Relaxed structures: Hg0.25Mg0.75Te/Hg0.125Mg0.875Te on Hg0.25Mg0.75Te(001)

Each layer is strained to the substrate's lattice, and an alloy is one quasirandom cell.

Bulk Hg0.25Mg0.75Te, strained in its (001) plane (4 Hg, 12 Mg and 16 Te atoms), relaxed in r2SCAN+rVV10:
32
Lattice="9.1542 0 0 0 9.1542 0 0 0 12.9423" pbc="T T T"
Mg 4.585 4.58 0.804
Mg 9.151 4.58 0.819
Hg 9.132 9.147 0.796
Mg 4.578 9.151 0.796
Te 2.303 0.001 2.407
Te 2.294 4.577 2.387
Te 6.866 4.577 2.426
Te 6.818 -0.001 2.454
Mg 6.866 2.293 4.036
Mg 6.865 6.862 4.036
Hg 2.29 2.293 4.067
Hg 2.292 6.862 4.065
Te 4.619 2.289 5.696
Te 9.115 2.289 5.691
Te 4.62 6.866 5.693
Te 9.115 6.866 5.687
Mg 4.581 0 7.287
Mg 9.151 0 7.284
Mg 4.581 4.577 7.284
Mg 9.152 4.577 7.281
Te 2.291 4.622 8.864
Te 6.867 4.578 8.9
Te 2.289 9.116 8.87
Te 6.867 9.153 8.904
Hg 2.303 2.293 10.497
Mg 6.865 2.288 10.503
Mg 2.291 6.867 10.524
Mg 6.861 6.866 10.511
Te 9.131 2.322 12.124
Te 9.15 6.822 12.102
Te 4.578 6.865 12.131
Te 4.616 2.29 12.154

Bulk Hg0.125Mg0.875Te, strained in its (001) plane (2 Hg, 14 Mg and 16 Te atoms), relaxed in r2SCAN+rVV10:
32
Lattice="9.1542 0 0 0 9.1542 0 0 0 12.8987" pbc="T T T"
Mg 4.576 0 0.757
Mg 0.002 4.577 0.815
Mg 4.575 4.577 0.806
Hg 0.005 9.148 0.808
Te 2.29 4.579 2.419
Te 6.863 4.628 2.402
Te 6.826 9.114 2.418
Te 2.339 9.153 2.435
Mg 2.287 2.291 4.022
Hg 6.859 2.294 4.026
Mg 2.289 6.864 4.031
Mg 6.867 6.864 4.079
Te 0.033 2.286 5.665
Te 4.535 2.289 5.675
Te 0.011 6.867 5.651
Te 4.567 6.867 5.656
Mg 0.001 4.578 7.258
Mg 4.577 4.579 7.261
Mg 4.575 9.152 7.265
Mg 9.153 9.152 7.26
Te 2.286 0.001 8.875
Te 6.866 0.001 8.869
Te 2.288 4.575 8.868
Te 6.867 4.575 8.862
Mg 2.29 2.289 10.479
Mg 6.864 2.289 10.476
Mg 2.291 6.865 10.475
Mg 6.864 6.865 10.472
Te 4.579 2.3 12.084
Te 9.153 2.323 12.071
Te 0.001 6.824 12.06
Te 4.579 6.855 12.079

A superlattice of the two layers (11 Hg, 37 Mg and 48 Te atoms), relaxed in r2SCAN:
96
Lattice="9.1542 0 0 0 9.1542 0 0 0 38.7614" pbc="T T T"
Mg 4.592 4.586 0.815
Mg 9.135 4.584 0.83
Mg 4.592 9.15 0.792
Hg 9.137 9.149 0.797
Te 2.289 4.578 2.388
Te 6.862 4.577 2.433
Te 2.318 9.152 2.413
Te 6.824 0.001 2.456
Mg 6.871 2.297 4.037
Mg 6.871 6.86 4.034
Hg 2.295 2.293 4.075
Hg 2.295 6.861 4.076
Te 4.629 2.29 5.703
Te 9.113 2.29 5.699
Te 4.632 6.864 5.699
Te 9.111 6.866 5.695
Mg 4.589 0 7.289
Mg 9.149 0.001 7.287
Mg 4.59 4.577 7.288
Mg 9.148 4.578 7.288
Te 2.294 4.629 8.861
Te 6.868 4.579 8.902
Te 2.292 9.114 8.867
Te 6.869 9.149 8.903
Hg 2.301 2.295 10.496
Mg 6.86 2.285 10.487
Mg 2.297 6.87 10.526
Mg 6.858 6.865 10.504
Te 4.623 2.289 12.149
Te 9.119 2.327 12.119
Te 9.148 6.82 12.095
Te 4.583 6.864 12.123
Mg 4.604 4.584 13.732
Mg 4.591 9.145 13.723
Hg 9.132 9.147 13.736
Mg 9.144 4.583 13.758
Te 2.316 -0.001 15.339
Te 2.305 4.573 15.3
Te 6.868 4.575 15.366
Te 6.817 9.149 15.4
Hg 2.3 2.297 16.999
Mg 6.864 2.294 16.971
Hg 2.304 6.853 16.992
Mg 6.864 6.853 16.973
Te 4.627 2.298 18.64
Te 9.121 2.321 18.611
Te 9.127 6.818 18.603
Te 4.625 6.856 18.639
Mg 4.564 0.001 20.205
Mg 4.571 4.576 20.243
Hg 0 9.144 20.235
Mg 0.014 4.571 20.254
Te 6.867 4.625 21.829
Te 2.293 4.58 21.85
Te 6.817 9.113 21.858
Te 2.328 9.151 21.87
Mg 2.282 2.294 23.447
Hg 6.855 2.295 23.464
Mg 2.288 6.86 23.461
Mg 6.866 6.859 23.5
Te 0.036 2.289 25.099
Te 4.524 2.293 25.108
Te 0.008 6.867 25.076
Te 4.568 6.866 25.079
Mg -0.001 4.584 26.683
Mg 4.574 4.586 26.686
Mg 4.573 9.149 26.686
Mg 9.152 9.149 26.684
Te 2.285 0.001 28.29
Te 6.863 0.001 28.285
Te 2.287 4.578 28.287
Te 6.864 4.577 28.281
Mg 2.292 2.289 29.887
Mg 6.858 2.289 29.885
Mg 2.294 6.867 29.884
Mg 6.857 6.866 29.883
Te 4.575 2.296 31.494
Te 9.152 2.326 31.474
Te 0 6.82 31.465
Te 4.574 6.864 31.491
Mg 4.566 0.004 33.076
Mg 0.003 4.575 33.121
Mg 4.562 4.58 33.099
Hg 0.004 9.147 33.112
Te 2.289 4.579 34.72
Te 6.852 4.632 34.685
Te 6.82 9.118 34.722
Te 2.334 9.151 34.751
Mg 2.289 2.296 36.321
Hg 6.844 2.304 36.324
Mg 2.296 6.856 36.336
Mg 6.853 6.86 36.361
Te 0.022 2.332 37.946
Te 0 6.819 37.922
Te 4.527 2.298 37.988
Te 4.571 6.862 37.96
